Relaxed crystal structures

Nb5Te4 (I4/m), relaxed in r2SCAN:
{"group": "I4/m", "cell": {"a": 10.378, "c": 3.709}, "sites": [["Nb", "2a", 0, 0, 0], ["Nb", "8h", 0.3131, 0.382, 0], ["Te", "8h", 0.0625, 0.2844, 0]]}

Pd12Te5 (I4/m), relaxed in r2SCAN:
{"group": "I4/m", "cell": {"a": 10.024, "c": 6.097}, "sites": [["Pd", "16i", 0.1149, 0.187, 0.2504], ["Pd", "8h", 0.34, 0.071, 0], ["Te", "8h", 0.1897, 0.4178, 0], ["Te", "2a", 0, 0, 0]]}

Rh12Te5 (I4/m), relaxed in r2SCAN:
{"group": "I4/m", "cell": {"a": 9.828, "c": 5.771}, "sites": [["Rh", "16i", 0.119, 0.1835, 0.2476], ["Rh", "8h", 0.3563, 0.0659, 0], ["Te", "8h", 0.1924, 0.4158, 0], ["Te", "2a", 0, 0, 0]]}

Rh8Zn5Te5 (I4/m), relaxed in r2SCAN:
{"group": "I4/m", "cell": {"a": 9.53, "c": 6.65}, "sites": [["Rh", "16i", 0.1102, 0.1889, 0.2749], ["Zn", "8h", 0.2901, 0.1012, 0], ["Zn", "2b", 0, 0, 0.5], ["Te", "8h", 0.1733, 0.4041, 0], ["Te", "2a", 0, 0, 0]]}

Pd13Te5 (I4/m), relaxed in r2SCAN:
{"group": "I4/m", "cell": {"a": 9.614, "c": 6.937}, "sites": [["Pd", "16i", 0.1212, 0.1867, 0.2184], ["Pd", "8h", 0.3589, 0.0695, 0], ["Pd", "2b", 0, 0, 0.5], ["Te", "8h", 0.2075, 0.4088, 0], ["Te", "2a", 0, 0, 0]]}

Pd8Pt4Te5 (I4/m), relaxed in r2SCAN:
{"group": "I4/m", "cell": {"a": 10.062, "c": 6.065}, "sites": [["Pd", "16i", 0.1145, 0.1849, 0.2543], ["Pt", "8h", 0.3326, 0.075, 0], ["Te", "8h", 0.1818, 0.4241, 0], ["Te", "2a", 0, 0, 0]]}

Pd4Pt8Te5 (I4/mmm), relaxed in r2SCAN:
{"group": "I4/mmm", "cell": {"a": 9.82, "c": 6.728}, "sites": [["Pd", "8i", 0.3452, 0, 0], ["Pt", "16m", 0.156, 0.156, 0.2198], ["Te", "2a", 0, 0, 0], ["Te", "8j", 0.223, 0.5, 0]]}

Rh8Pd4Te5 (I4/m), relaxed in r2SCAN:
{"group": "I4/m", "cell": {"a": 9.872, "c": 5.887}, "sites": [["Rh", "16i", 0.1146, 0.1875, 0.2449], ["Pd", "8h", 0.3559, 0.0663, 0], ["Te", "8h", 0.201, 0.4109, 0], ["Te", "2a", 0, 0, 0]]}

Rh8Ag4Te5 (I4/m), relaxed in r2SCAN:
{"group": "I4/m", "cell": {"a": 10.083, "c": 6.006}, "sites": [["Rh", "16i", 0.1071, 0.1888, 0.2456], ["Ag", "8h", 0.3355, 0.0803, 0], ["Te", "8h", 0.2072, 0.4041, 0], ["Te", "2a", 0, 0, 0]]}

Rh8Pd5Te5 (I4/m), relaxed in r2SCAN:
{"group": "I4/m", "cell": {"a": 9.939, "c": 6.005}, "sites": [["Rh", "16i", 0.1185, 0.1871, 0.2424], ["Pd", "8h", 0.3564, 0.0705, 0], ["Pd", "2b", 0, 0, 0.5], ["Te", "8h", 0.1948, 0.4056, 0], ["Te", "2a", 0, 0, 0]]}

Ni8Pd4Te5 (I4/m), relaxed in r2SCAN:
{"group": "I4/m", "cell": {"a": 9.183, "c": 6.301}, "sites": [["Ni", "16i", 0.1155, 0.1935, 0.2236], ["Pd", "8h", 0.3459, 0.0734, 0], ["Te", "8h", 0.22, 0.4099, 0], ["Te", "2a", 0, 0, 0]]}
